Relaxed point defects in Cd7ZnTe8 (F-43m)

Each is one defect in a periodic cell, named by the atoms that it adds and removes. Nearby atoms may have rearranged, and its site needn't be the most stable one. Unless it was free, the lattice is the bulk crystal's, which may come from another functional.

One interstitial P atom (Cd28PTe32Zn4, charge +1), relaxed in HSE06:
65
Lattice="0 12.9239 0 -12.9239 0 0 0 0 12.9239" pbc="T T T"
Cd -9.757 3.187 0
Zn -12.915 6.427 0.009
Cd -3.217 9.748 0.038
Te -8.137 8.091 1.44
Te -8.108 1.416 1.457
Te -4.84 4.804 1.54
Te -1.503 8.045 1.496
Te -1.648 1.572 1.628
Te -11.437 4.85 1.557
Te -11.354 11.291 1.603
Te -4.916 11.369 1.592
Cd -6.483 3.067 2.971
Cd -9.901 6.664 3.005
Cd -3.166 6.469 3.055
Cd -6.628 9.734 3.074
Cd -0.06 9.729 3.244
Cd -9.762 12.913 3.237
Cd -3.275 0.018 3.288
Cd -0.057 3.197 3.261
Te -8.158 4.875 4.436
Te -5.029 7.927 4.649
Te -4.916 1.687 4.842
Te -1.698 4.859 4.825
Te -8.11 11.295 4.837
Te -11.395 1.55 4.918
Te -11.362 8.099 4.861
Te -1.647 11.323 4.94
P -5.919 5.625 5.291
Cd -6.472 0.002 6.419
Cd -9.658 3.28 6.372
Cd -0.031 6.416 6.428
Cd -3.353 3.344 6.496
Cd -3.312 9.604 6.475
Cd -9.697 9.681 6.454
Zn -0.034 12.906 6.46
Zn -6.443 6.338 7.397
Te -1.61 1.562 7.933
Te -8.075 1.657 8.019
Te -11.297 4.835 8.028
Te -4.898 11.275 8.043
Te -11.38 11.362 7.984
Te -1.638 8.039 8.06
Te -8.117 8.076 8.216
Te -4.693 4.776 8.538
Cd -9.717 0.036 9.62
Cd -0.025 3.189 9.596
Cd -0.011 9.706 9.643
Cd -3.227 12.921 9.618
Cd -6.501 3.07 9.85
Cd -9.789 6.426 9.772
Cd -6.468 9.746 9.777
Cd -3.033 6.554 9.959
Te -11.356 1.596 11.264
Te -8.134 4.794 11.326
Te -1.635 11.305 11.267
Te -8.072 11.411 11.333
Te -4.898 1.413 11.41
Te -1.455 4.821 11.427
Te -11.461 8.001 11.354
Te -4.846 8.122 11.369
Cd -9.784 9.736 12.799
Cd -3.23 3.167 12.863
Cd -6.455 6.405 12.865
Zn -6.477 12.834 12.92
Cd -0.03 12.914 12.901

One interstitial P atom (Cd28PTe32Zn4, atomic moments summing to 0.6 μB), loosely relaxed in HSE06:
65
Lattice="0 12.9239 0 -12.9239 0 0 0 0 12.9239" pbc="T T T"
Zn -6.496 0.014 0.032
Cd -0.01 0.037 0.038
Cd -9.702 3.336 0.023
Cd -6.47 6.487 0.015
Cd -3.301 9.727 0.04
Cd -9.706 9.775 0.04
Zn -0.037 6.475 0.083
Te -8.093 1.529 1.527
Te -1.644 1.646 1.645
Te -4.835 4.857 1.601
Te -11.374 4.969 1.615
Te -8.099 8.097 1.632
Te -1.583 8.069 1.571
Te -4.979 11.378 1.609
Te -11.337 11.355 1.684
Cd -6.412 3.093 3.084
Cd -12.894 3.24 3.237
Cd -3.185 6.464 3.207
Cd -3.238 12.897 3.23
Cd -9.706 0.031 3.318
Cd -9.663 6.48 3.303
Cd -6.502 9.682 3.292
Cd -0.022 9.702 3.274
Te -7.951 4.744 4.746
Te -4.844 1.597 4.856
Te -1.582 4.873 4.863
Te -4.832 8.018 4.881
Te -11.272 8.156 4.909
Te -8.132 11.281 4.944
Te -1.565 11.4 4.935
Te -11.395 1.589 4.966
Zn -6.08 6.167 6.275
Cd -3.169 3.2 6.438
Cd -9.681 3.297 6.448
Cd -6.475 0.011 6.485
Zn -0.073 0.077 6.477
Cd -12.871 6.491 6.48
Cd -3.215 9.721 6.479
Cd -9.882 9.904 6.675
Te -8.373 7.039 7.077
Te -8.099 1.646 8.087
Te -1.589 1.57 8.068
Te -4.771 4.821 8.077
Te -11.287 4.89 8.143
Te -1.588 8.109 8.095
Te -4.877 11.295 8.106
Te -11.539 11.57 8.148
P -8.665 8.793 8.726
Cd -3.3 0.043 9.724
Cd -6.493 3.264 9.702
Cd -0.024 3.269 9.702
Cd -3.178 6.499 9.725
Cd -6.532 9.711 9.725
Cd -9.706 0.077 9.762
Cd -9.833 6.665 9.838
Cd -0.048 9.763 9.759
Te -8.117 4.942 11.277
Te -4.872 8.095 11.297
Te -4.973 1.581 11.407
Te -11.338 1.689 11.369
Te -1.543 4.941 11.411
Te -8.05 11.447 11.431
Te -1.688 11.369 11.375
Te -11.505 8.122 11.528
Cd -3.232 3.241 12.885

One interstitial P atom (Cd28PTe32Zn4, charge -1), relaxed in HSE06:
65
Lattice="0 12.9239 0 -12.9239 0 0 0 0 12.9239" pbc="T T T"
Cd -0.011 0.039 0.038
Cd -9.724 3.343 0.036
Cd -6.473 6.497 0.013
Cd -3.324 9.728 0.039
Cd -9.722 9.761 0.045
Zn -6.506 12.918 0.011
Zn -0.054 6.473 0.096
Te -8.113 1.499 1.499
Te -4.826 4.858 1.592
Te -11.376 4.988 1.634
Te -1.603 8.071 1.564
Te -4.993 11.377 1.615
Te -1.643 1.646 1.653
Te -8.103 8.094 1.651
Te -11.348 11.359 1.692
Cd -6.406 3.054 3.024
Cd -12.88 3.237 3.243
Cd -3.156 6.444 3.205
Cd -3.25 12.897 3.231
Cd -9.713 0.031 3.333
Cd -6.491 9.656 3.327
Cd -0.046 9.694 3.272
Cd -9.66 6.504 3.378
Te -7.954 4.666 4.673
Te -4.845 1.61 4.852
Te -1.563 4.867 4.878
Te -4.766 8.018 4.862
Te -11.294 8.212 4.928
Te -8.129 11.283 4.944
Te -1.565 11.418 4.932
Te -11.382 1.605 4.987
Zn -6.082 6.191 6.246
Cd -3.179 3.215 6.448
Cd -6.476 0.016 6.48
Zn -0.069 0.089 6.479
Cd -9.662 3.352 6.48
Cd -12.849 6.503 6.493
Cd -3.194 9.726 6.482
Cd -9.792 9.903 6.765
Te -8.346 7.017 6.894
Te -8.106 1.637 8.098
Te -1.598 1.581 8.066
Te -4.779 4.834 8.071
Te -1.591 8.106 8.113
Te -4.869 11.301 8.098
Te -11.271 4.927 8.188
Te -11.565 11.574 8.151
P -8.659 8.707 8.703
Cd -6.57 9.677 9.638
Cd -3.297 0.044 9.719
Cd -6.497 3.277 9.693
Cd -0.024 3.294 9.681
Cd -3.195 6.495 9.738
Cd -9.722 0.056 9.773
Cd -0.046 9.757 9.784
Cd -9.753 6.74 9.864
Te -8.117 4.929 11.298
Te -4.89 8.114 11.287
Te -4.977 1.578 11.399
Te -11.353 1.699 11.366
Te -1.554 4.934 11.417
Te -8.048 11.412 11.415
Te -1.702 11.373 11.385
Te -11.538 8.111 11.566
Cd -3.235 3.227 12.883

One interstitial P atom (Cd28PTe32Zn4, charge -3), relaxed in HSE06:
65
Lattice="0 12.9239 0 -12.9239 0 0 0 0 12.9239" pbc="T T T"
Zn -0.155 6.316 0.125
Zn -6.298 0.169 0.283
Te -8.136 8.118 1.536
Te -11.268 11.252 1.536
Te -8.077 1.606 1.626
Te -1.625 1.614 1.608
Te -4.847 4.84 1.609
Te -11.358 4.87 1.564
Te -1.592 8.036 1.572
Te -4.864 11.31 1.625
Cd -12.901 3.247 3.203
Cd -6.48 3.218 3.215
Cd -9.702 6.516 3.23
Cd -3.217 6.488 3.203
Cd -12.866 9.693 3.239
Cd -3.248 12.905 3.211
Cd -6.529 9.663 3.257
Cd -9.721 12.86 3.255
Te -4.873 1.59 4.848
Te -8.074 4.8 4.839
Te -1.621 4.842 4.835
Te -1.664 11.32 4.841
Te -11.409 1.589 4.861
Te -4.875 7.976 4.863
Te -11.246 8.138 4.941
Te -8.169 11.218 4.943
Zn -0.31 0.198 6.242
Zn -6.275 6.152 6.242
Cd -9.721 3.19 6.525
Cd -3.242 3.221 6.454
Cd -12.918 6.471 6.464
Cd -3.271 9.665 6.524
Cd -6.497 12.885 6.483
Cd -9.693 9.69 6.939
Te -7.698 7.67 7.674
Te -11.723 11.68 7.666
Te -1.655 1.604 8.048
Te -4.865 4.805 8.045
Te -11.256 4.925 8.129
Te -1.54 8.13 8.13
Te -8.176 1.487 8.156
Te -4.972 11.21 8.158
Cd -9.646 6.934 9.622
Cd -12.452 9.739 9.627
P -9.629 9.759 9.574
Cd -12.863 3.217 9.675
Cd -6.535 3.185 9.703
Cd -3.254 6.524 9.67
Cd -6.981 9.679 9.675
Cd -9.715 12.402 9.662
Cd -3.272 12.851 9.7
Te -11.251 1.496 11.218
Te -8.145 4.922 11.23
Te -4.967 8.137 11.224
Te -1.54 11.242 11.233
Te -1.598 4.87 11.334
Te -4.889 1.57 11.401
Te -11.589 7.795 11.587
Te -7.735 11.663 11.691
Cd -9.657 9.728 12.493
Cd -9.7 3.214 12.826
Cd -3.247 9.688 12.831
Cd -3.226 3.237 12.884
Cd -6.477 6.46 12.898
Cd -0.002 12.911 12.897

One interstitial P atom (Cd28PTe32Zn4, charge -2, atomic moments summing to 0.6 μB), loosely relaxed in HSE06:
65
Lattice="0 12.9239 0 -12.9239 0 0 0 0 12.9239" pbc="T T T"
Zn -0.072 6.475 0.088
Zn -6.482 0.085 0.239
Te -11.374 4.904 1.541
Te -8.131 1.616 1.618
Te -1.622 1.617 1.592
Te -4.855 4.837 1.587
Te -8.083 8.05 1.631
Te -1.595 8.083 1.566
Te -11.352 11.329 1.648
Te -4.913 11.337 1.604
Cd -12.889 3.237 3.193
Cd -6.478 3.203 3.187
Cd -3.193 6.463 3.163
Cd -3.23 12.892 3.193
Cd -9.749 0.005 3.31
Cd -9.694 6.442 3.258
Cd -6.476 9.663 3.274
Cd -0.018 9.72 3.298
Te -4.861 1.588 4.821
Te -1.615 4.835 4.821
Te -4.819 7.979 4.848
Te -11.452 1.595 4.946
Te -8.04 4.781 4.868
Te -11.291 8.089 4.889
Te -8.128 11.263 4.89
Te -1.644 11.39 4.933
Zn -6.161 6.118 6.185
Cd -3.24 3.216 6.428
Zn -0.304 0.234 6.453
Cd -9.724 3.206 6.546
Cd -0.003 6.444 6.472
Cd -3.26 9.678 6.524
Cd -6.478 12.91 6.47
Cd -9.655 9.631 6.66
Te -7.637 7.633 7.622
Te -11.688 11.588 7.764
Te -8.152 1.499 8.144
Te -1.698 1.67 8.137
Te -4.854 4.79 8.054
Te -11.258 4.937 8.146
Te -1.576 8.091 8.118
Te -4.95 11.243 8.139
P -9.432 9.589 9.188
Cd -9.611 6.89 9.56
Cd -6.848 9.644 9.599
Cd -12.653 9.725 9.636
Cd -9.643 12.392 9.572
Cd -6.539 3.197 9.717
Cd -12.86 3.26 9.736
Cd -3.25 6.49 9.696
Cd -3.319 12.889 9.737
Te -11.226 1.493 11.187
Te -8.162 4.935 11.221
Te -4.955 8.127 11.224
Te -1.594 11.277 11.263
Te -4.978 1.537 11.445
Te -1.561 4.927 11.391
Te -11.474 7.97 11.54
Te -7.91 11.48 11.659
Cd -9.739 3.238 12.814
Cd -12.917 0.027 12.862
Cd -3.238 3.226 12.862
Cd -6.478 6.451 12.872
Cd -9.704 9.714 12.908
Cd -3.286 9.707 12.852
